Relaxed structures: P3121 AlPO4(10-10) on P3121 GaPO4(10-10)

1 cell of AlPO4(10-10) on 1 of GaPO4(10-10), with [1-210] along [1-210]; the film is strained by +1.4% and −1.0% in the plane and −0.8% along its normal. The learned potential PET-MAD placed the film on the substrate, for up to three pairs of terminations. DFT then relaxed up to 6 Å on each side of the interface, with the rest of the substrate held and the rest of the film rigid, and the same atoms of each slab alone.

The interface (15 Al, 15 Ga, 120 O and 30 P atoms), relaxed in r2SCAN+rVV10:
180
Lattice="4.8423 0 0 0 11.0317 0 0 0 61.44" pbc="T T F"
O 4.493 2.232 6.788
O 2.364 1.399 7.922
P 3.863 1.833 8.032
O 4.492 0.606 8.821
Ga 1.389 0.32 8.904
O 3.915 2.981 9.14
O 3.604 8.827 9.105
P 2.81 9.055 10.308
O 1.82 10.299 10.254
O 1.912 7.865 10.734
Ga 3.429 2.827 10.818
O 1.737 2.086 10.981
O 3.676 9.445 11.593
O 3.671 4.29 11.798
O 4.412 1.424 12.012
O 4.296 6.685 12.119
P 1.09 1.75 12.337
Ga 1.127 7.382 12.26
P 3.524 5.516 12.71
Ga 3.424 10.819 12.685
O 2.058 5.906 12.893
O 1.767 0.549 12.983
O 1.188 2.978 13.227
O 1.146 8.8 13.444
O 4.077 5.123 14.092
O 4.194 10.399 14.283
Ga 0.229 3.677 14.617
P 0.236 9.193 14.617
O 4.194 7.987 14.95
O 4.077 2.231 15.14
O 1.139 9.586 15.789
O 1.246 4.31 15.985
O 2.047 1.446 16.313
O 1.823 6.722 16.318
P 3.514 1.839 16.509
Ga 3.517 7.354 16.515
Ga 1.096 0 16.912
P 1.093 5.516 16.918
O 4.245 0.633 17.108
O 4.468 5.908 17.114
O 3.668 3.044 17.442
O 3.561 8.8 17.638
O 1.656 5.123 18.286
O 1.773 10.399 18.477
Ga 2.65 3.677 18.81
P 2.657 9.193 18.81
O 1.773 7.987 19.143
O 1.656 2.231 19.334
O 3.561 9.586 19.982
O 3.668 4.31 20.179
O 4.468 1.446 20.506
O 4.245 6.722 20.512
P 1.093 1.839 20.703
Ga 1.096 7.354 20.708
Ga 3.517 0 21.105
P 3.514 5.516 21.111
O 1.823 0.633 21.302
O 2.047 5.908 21.308
O 1.246 3.044 21.635
O 1.139 8.8 21.831
O 4.077 5.123 22.48
O 4.194 10.399 22.671
Ga 0.229 3.677 23.004
P 0.236 9.193 23.004
O 4.194 7.987 23.337
O 4.077 2.231 23.528
O 1.152 9.592 24.17
O 1.23 4.403 24.332
O 1.76 6.827 24.668
O 2.082 1.45 24.759
P 3.555 1.825 24.92
Ga 3.431 7.554 24.937
P 1.107 5.59 25.272
Ga 1.165 10.986 25.392
O 4.325 0.645 25.489
O 4.417 5.9 25.585
O 3.746 3.035 25.852
O 3.681 8.904 26.044
O 1.743 5.201 26.604
Ga 3.446 4.534 26.759
O 1.982 10.546 26.911
P 2.871 9.345 27.352
O 1.876 8.141 27.543
O 3.933 4.436 28.457
O 3.765 9.635 28.474
O 4.45 6.84 28.846
Ga 1.274 7.531 29.125
P 3.708 5.633 29.436
O 2.22 5.964 29.493
O 1.361 8.479 30.69
O 4.243 5.199 30.789
O 3.341 7.556 31.962
P 1.869 7.941 32.022
Al 4.308 6.098 32.288
O 1.065 6.743 32.525
O 1.799 3.894 33.047
O 1.684 9.06 33.089
O 3.728 5.439 33.764
P 2.716 4.3 34.11
O 3.594 3.165 34.707
Al 2.121 9.089 34.725
O 3.775 8.508 34.92
O 1.947 4.903 35.369
O 1.906 10.58 35.523
O 1.149 7.736 35.852
O 1.113 1.88 35.962
Al 4.377 2.62 36.109
P 4.452 8.05 36.202
P 1.984 0.755 36.484
Al 2.108 6.147 36.486
O 3.419 1.226 36.671
O 3.742 6.818 36.746
O 4.422 9.184 37.206
O 4.47 3.92 37.322
O 1.483 0.255 37.846
O 1.396 5.609 37.986
P 0.519 4.444 38.45
Al 0.522 9.959 38.449
O 1.391 3.276 38.914
O 1.48 8.629 39.052
O 4.472 4.956 39.578
O 4.399 10.631 39.725
O 3.601 1.935 40.192
O 3.439 7.615 40.183
Al 2.013 2.607 40.391
P 2.015 8.122 40.388
P 4.437 0.766 40.715
Al 4.433 6.282 40.713
O 1.018 1.274 40.921
O 1.18 6.953 40.913
O 1.977 9.291 41.374
O 2.051 3.936 41.523
O 3.905 0.255 42.05
O 3.817 5.609 42.19
P 2.94 4.444 42.653
Al 2.944 9.959 42.653
O 3.812 3.276 43.118
O 3.902 8.629 43.256
O 2.051 4.956 43.781
O 1.978 10.631 43.929
O 1.179 1.935 44.395
O 1.018 7.615 44.386
Al 4.434 2.607 44.594
P 4.436 8.122 44.591
P 2.015 0.766 44.919
Al 2.012 6.282 44.917
O 3.439 1.274 45.125
O 3.601 6.953 45.117
O 4.399 9.291 45.578
O 4.473 3.936 45.726
O 1.483 0.255 46.254
O 1.396 5.609 46.393
P 0.519 4.444 46.857
Al 0.522 9.959 46.856
O 1.391 3.276 47.322
O 1.48 8.629 47.459
O 4.478 4.962 47.993
O 4.438 10.726 48.135
O 3.759 2.079 48.545
O 3.421 7.638 48.623
Al 2.124 2.745 48.806
P 1.997 8.137 48.817
P 4.476 0.857 49.106
Al 4.394 6.268 49.192
O 1.167 1.177 49.447
O 1.116 7.032 49.371
O 1.967 9.356 49.76
O 1.948 3.987 49.94
O 3.793 0.453 50.414
O 3.659 5.671 50.608
Al 2.15 10.841 50.582
P 2.718 4.59 51.189
O 3.688 3.397 51.55
O 1.635 10.87 52.176
O 1.837 5.023 52.267
Al 4.171 2.354 52.778
O 0.987 2.086 52.926
P 1.692 0.769 53.457
O 3.18 1.229 53.548
O 1.119 0.166 54.645

The strained slab of P3121 AlPO4(10-10) alone (15 Al, 60 O and 15 P atoms), relaxed in r2SCAN+rVV10:
90
Lattice="4.8423 0 0 0 11.0317 0 0 0 38.4" pbc="T T F"
O 1.12 8.708 7.193
O 3.169 7.647 8.317
P 1.673 8.087 8.378
O 0.975 6.752 8.873
Al 4.163 6.479 9.004
O 1.803 3.862 9.6
O 1.579 8.987 9.685
O 3.658 5.503 10.279
P 2.699 4.311 10.658
O 3.646 3.24 11.252
Al 2.121 9.079 11.257
O 3.772 8.466 11.458
O 1.932 4.913 11.913
O 1.934 10.562 12.086
O 1.143 7.72 12.423
O 1.104 1.86 12.493
Al 4.381 2.624 12.653
P 4.449 8.04 12.756
P 1.981 0.747 13.031
Al 2.098 6.151 13.043
O 3.408 1.245 13.217
O 3.734 6.813 13.309
O 4.412 9.191 13.742
O 4.465 3.917 13.869
O 1.474 0.251 14.395
O 1.387 5.605 14.534
P 0.51 4.44 14.998
Al 0.513 9.955 14.997
O 1.382 3.273 15.463
O 1.471 8.625 15.6
O 4.463 4.952 16.126
O 4.39 10.628 16.273
O 3.592 1.931 16.74
O 3.43 7.612 16.731
Al 2.004 2.603 16.939
P 2.006 8.118 16.936
P 4.428 0.762 17.263
Al 4.424 6.279 17.261
O 1.009 1.27 17.469
O 1.171 6.949 17.462
O 1.968 9.287 17.923
O 2.042 3.932 18.071
O 3.895 0.251 18.599
O 3.808 5.605 18.738
P 2.931 4.44 19.202
Al 2.935 9.955 19.201
O 3.803 3.273 19.666
O 3.893 8.625 19.804
O 2.042 4.952 20.33
O 1.969 10.628 20.477
O 1.17 1.931 20.944
O 1.009 7.612 20.935
Al 4.425 2.603 21.143
P 4.427 8.118 21.14
P 2.006 0.762 21.467
Al 2.003 6.279 21.465
O 3.43 1.27 21.673
O 3.592 6.949 21.665
O 4.389 9.287 22.127
O 4.464 3.932 22.275
O 1.474 0.251 22.802
O 1.387 5.605 22.942
P 0.51 4.44 23.405
Al 0.513 9.955 23.405
O 1.382 3.273 23.87
O 1.471 8.625 24.008
O 4.469 4.959 24.542
O 4.429 10.722 24.684
O 3.75 2.076 25.094
O 3.412 7.634 25.172
Al 2.115 2.742 25.355
P 1.988 8.133 25.365
P 4.467 0.853 25.654
Al 4.384 6.264 25.74
O 1.107 7.028 25.919
O 1.157 1.173 25.995
O 1.958 9.352 26.308
O 1.939 3.983 26.489
O 3.784 0.45 26.962
Al 2.141 10.838 27.13
O 3.65 5.668 27.156
P 2.709 4.586 27.737
O 3.679 3.393 28.099
O 1.626 10.867 28.724
O 1.828 5.02 28.816
Al 4.162 2.35 29.326
O 0.978 2.082 29.474
P 1.683 0.766 30.005
O 3.171 1.225 30.096
O 1.109 0.163 31.194
